Relaxed crystal structures

Lu6Ni2Sn (Immm), relaxed in PBE:
{"group": "Immm", "cell": {"a": 9.142, "b": 9.399, "c": 9.946}, "sites": [["Lu", "8l", 0, 0.2933, 0.2351], ["Lu", "8m", 0.1926, 0, 0.1748], ["Lu", "8n", 0.2901, 0.3162, 0], ["Ni", "4g", 0, 0.15, 0], ["Ni", "4i", 0, 0, 0.3769], ["Sn", "2b", 0, 0.5, 0.5], ["Sn", "2d", 0.5, 0, 0.5]]}

Lu2Ni7 (R-3m), relaxed in PBE:
{"group": "R-3m", "cell": {"a": 4.894, "c": 35.958}, "sites": [["Lu", "6c", 0, 0, 0.0506], ["Lu", "6c", 0, 0, 0.1474], ["Ni", "3b", 0, 0, 0.5], ["Ni", "6c", 0, 0, 0.278], ["Ni", "6c", 0, 0, 0.3886], ["Ni", "9e", 0.5, 0, 0], ["Ni", "18h", 0.5008, 0.4992, 0.1102]]}

LuNi3 (R-3m), relaxed in PBE:
{"group": "R-3m", "cell": {"a": 4.92, "c": 24.105}, "sites": [["Lu", "3a", 0, 0, 0], ["Lu", "6c", 0, 0, 0.1393], ["Ni", "3b", 0, 0, 0.5], ["Ni", "6c", 0, 0, 0.3334], ["Ni", "18h", 0.501, 0.499, 0.0825]]}

LuNi4Sn (F-43m), relaxed in PBE:
{"group": "F-43m", "cell": {"a": 7.01}, "sites": [["Lu", "4a", 0, 0, 0], ["Sn", "4c", 0.25, 0.25, 0.25], ["Ni", "16e", 0.6248, 0.6248, 0.6248]]}

Lu5Ni13 (R-3m), relaxed in PBE:
{"group": "R-3m", "cell": {"a": 4.946, "c": 36.449}, "sites": [["Lu", "3a", 0, 0, 0], ["Lu", "6c", 0, 0, 0.0918], ["Lu", "6c", 0, 0, 0.458], ["Ni", "6c", 0, 0, 0.2227], ["Ni", "6c", 0, 0, 0.3334], ["Ni", "9d", 0.5, 0, 0.5], ["Ni", "18h", 0.4992, 0.5008, 0.0546]]}

Lu3Ni (Pnma), relaxed in PBE:
{"group": "Pnma", "cell": {"a": 6.695, "b": 9.273, "c": 6.191}, "sites": [["Lu", "4c", 0.0314, 0.25, 0.8677], ["Lu", "8d", 0.1813, 0.0637, 0.3185], ["Ni", "4c", 0.8956, 0.25, 0.4536]]}

Lu4Ni (Pbcm), relaxed in PBE:
{"group": "Pbcm", "cell": {"a": 6.117, "b": 6.721, "c": 12.324}, "sites": [["Lu", "4c", 0.0845, 0.25, 0], ["Lu", "8e", 0.5779, 0.1089, 0.1141], ["Lu", "4d", 0.1036, 0.9626, 0.25], ["Ni", "4d", 0.6954, 0.8155, 0.25]]}

Lu7Ni2 (C2/c), relaxed in PBE:
{"group": "C2/c", "cell": {"a": 21.613, "b": 6.164, "c": 6.7, "beta": 94.83}, "sites": [["Lu", "4e", 0, 0.0833, 0.25], ["Lu", "8f", 0.0663, 0.578, 0.1255], ["Lu", "8f", 0.138, 0.1112, -0.0003], ["Lu", "8f", 0.2258, 0.5665, 0.1727], ["Ni", "8f", 0.1474, 0.7012, 0.8612]]}

Lu3Ni (Cmcm), relaxed in PBE:
{"group": "Cmcm", "cell": {"a": 3.529, "b": 11.738, "c": 9.353}, "sites": [["Lu", "4c", 0, 0.4215, 0.25], ["Lu", "8f", 0, 0.137, 0.0692], ["Ni", "4c", 0, 0.7437, 0.25]]}

Lu7Ni3 (P63mc), relaxed in PBE:
{"group": "P6_3mc", "cell": {"a": 9.425, "c": 6.037}, "sites": [["Lu", "2b", "1/3", "2/3", 0.03], ["Lu", "6c", 0.1254, 0.8746, 0.2273], ["Lu", "6c", 0.5416, 0.4584, 0.0397], ["Ni", "6c", 0.81, 0.19, 0.3038]]}

Lu4Ni (P21/c), relaxed in PBE:
{"group": "P2_1/c", "cell": {"a": 12.374, "b": 6.174, "c": 6.657, "beta": 98.75}, "sites": [["Lu", "4e", 0.0644, 0.3351, 0.1943], ["Lu", "4e", 0.1729, 0.8232, 0.0874], ["Lu", "4e", 0.3056, 0.363, 0.9744], ["Lu", "4e", 0.4551, 0.8162, 0.1678], ["Ni", "4e", 0.3152, 0.9505, 0.8396]]}
